Relaxed surfaces of PtCuZn2 (I4/mmm)

Miller indices refer to the conventional cell with roughly a = 3.8 Å, c = 21.7 Å. A slab's termination, or an adsorbate's site, needn't be the most stable one. Unless it was free, the lattice is the bulk crystal's, which may come from another functional.

A (001) slab (6 Cu, 6 Pt and 12 Zn atoms), relaxed in RPBE with the first 12 atoms held:
24
Lattice="5.5812 0 0 0 5.5812 0 0 0 25.2333" pbc="T T F"
Zn 1.395 1.395 10.782
Zn 4.186 1.395 10.782
Zn 1.395 4.186 10.782
Zn 4.186 4.186 10.782
Cu 0 0 12.621
Pt 2.791 0 12.615
Pt 0 2.791 12.615
Cu 2.791 2.791 12.621
Zn 1.395 1.395 14.454
Zn 4.186 1.395 14.454
Zn 1.395 4.186 14.454
Zn 4.186 4.186 14.454
Zn 1.395 1.395 7.301
Zn 1.395 4.186 7.301
Cu 2.917 0 8.901
Cu 5.455 2.791 8.901
Pt 0.008 0 8.997
Pt 2.783 2.791 8.997
Pt 2.789 0 16.242
Pt 0.001 2.791 16.242
Cu 5.448 0 16.337
Cu 2.924 2.791 16.337
Zn 1.395 1.395 17.914
Zn 1.395 4.186 17.914

A (001) slab with H added as an adsorbate (6 Cu, 1 H, 6 Pt and 12 Zn atoms), relaxed in RPBE with the first 18 atoms held:
25
Lattice="5.5812 0 0 0 5.5812 0 0 0 25.2333" pbc="T T F"
Zn 1.395 1.395 6.07
Zn 1.395 4.186 6.07
Cu 5.448 0 7.646
Cu 2.924 2.791 7.646
Pt 2.789 0 7.741
Pt 0.001 2.791 7.741
Zn 1.395 1.395 9.529
Zn 4.186 1.395 9.529
Zn 1.395 4.186 9.529
Zn 4.186 4.186 9.529
Cu 0 0 11.362
Pt 2.791 0 11.368
Pt 0 2.791 11.368
Cu 2.791 2.791 11.362
Zn 1.395 1.395 13.201
Zn 4.186 1.395 13.201
Zn 1.395 4.186 13.201
Zn 4.186 4.186 13.201
Pt 0.018 0 14.959
Cu 2.904 0 15.043
Pt 2.794 2.791 15.107
Cu 5.503 2.791 15.128
H 4.053 2.791 16.206
Zn 1.384 1.349 16.723
Zn 1.384 4.232 16.723

A (001) slab with H added as an adsorbate (6 Cu, 1 H, 6 Pt and 12 Zn atoms), relaxed in RPBE with the first 18 atoms held:
25
Lattice="5.5812 0 0 0 5.5812 0 0 0 25.2333" pbc="T T F"
Zn 1.395 1.395 6.051
Zn 1.395 4.186 6.051
Pt 0.008 0 7.747
Cu 2.917 0 7.651
Pt 2.783 2.791 7.747
Cu 5.455 2.791 7.651
Zn 1.395 1.395 9.532
Zn 4.186 1.395 9.532
Zn 1.395 4.186 9.532
Zn 4.186 4.186 9.532
Cu 0 0 11.371
Pt 2.791 0 11.365
Pt 0 2.791 11.365
Cu 2.791 2.791 11.371
Zn 1.395 1.395 13.204
Zn 4.186 1.395 13.204
Zn 1.395 4.186 13.204
Zn 4.186 4.186 13.204
Pt 0.006 2.791 14.963
Cu 2.902 2.791 15.048
Pt 2.788 0 15.125
Cu 5.501 0 15.091
H 4.064 0 16.189
Zn 1.35 1.438 16.709
Zn 1.35 4.143 16.709

A (001) slab with H added as an adsorbate (6 Cu, 1 H, 6 Pt and 12 Zn atoms), relaxed in RPBE with the first 18 atoms held:
25
Lattice="5.5812 0 0 0 5.5812 0 0 0 25.2333" pbc="T T F"
Zn 1.395 1.395 6.051
Zn 1.395 4.186 6.051
Pt 0.008 0 7.747
Cu 2.917 0 7.651
Pt 2.783 2.791 7.747
Cu 5.455 2.791 7.651
Zn 1.395 1.395 9.532
Zn 4.186 1.395 9.532
Zn 1.395 4.186 9.532
Zn 4.186 4.186 9.532
Cu 0 0 11.371
Pt 2.791 0 11.365
Pt 0 2.791 11.365
Cu 2.791 2.791 11.371
Zn 1.395 1.395 13.204
Zn 4.186 1.395 13.204
Zn 1.395 4.186 13.204
Zn 4.186 4.186 13.204
Pt 0.041 2.791 14.929
Pt 2.743 0 15.032
Cu 2.936 2.791 14.996
Cu 5.47 0 15.194
Zn 1.466 1.451 16.753
Zn 1.465 4.13 16.752
H 1.642 2.79 17.905

A (001) slab with H added as an adsorbate (6 Cu, 1 H, 6 Pt and 12 Zn atoms), relaxed in RPBE with the first 18 atoms held:
25
Lattice="5.5812 0 0 0 5.5812 0 0 0 25.2333" pbc="T T F"
Zn 1.395 1.395 6.051
Zn 1.395 4.186 6.051
Pt 0.008 0 7.747
Cu 2.917 0 7.651
Pt 2.783 2.791 7.747
Cu 5.455 2.791 7.651
Zn 1.395 1.395 9.532
Zn 4.186 1.395 9.532
Zn 1.395 4.186 9.532
Zn 4.186 4.186 9.532
Cu 0 0 11.371
Pt 2.791 0 11.365
Pt 0 2.791 11.365
Cu 2.791 2.791 11.371
Zn 1.395 1.395 13.204
Zn 4.186 1.395 13.204
Zn 1.395 4.186 13.204
Zn 4.186 4.186 13.204
Pt 0.05 2.835 14.979
Pt 2.741 5.537 14.979
Cu 2.93 2.801 15.091
Cu 5.442 5.57 15.091
Zn 1.395 1.395 16.616
Zn 1.395 4.186 16.873
H 1.395 4.186 18.443
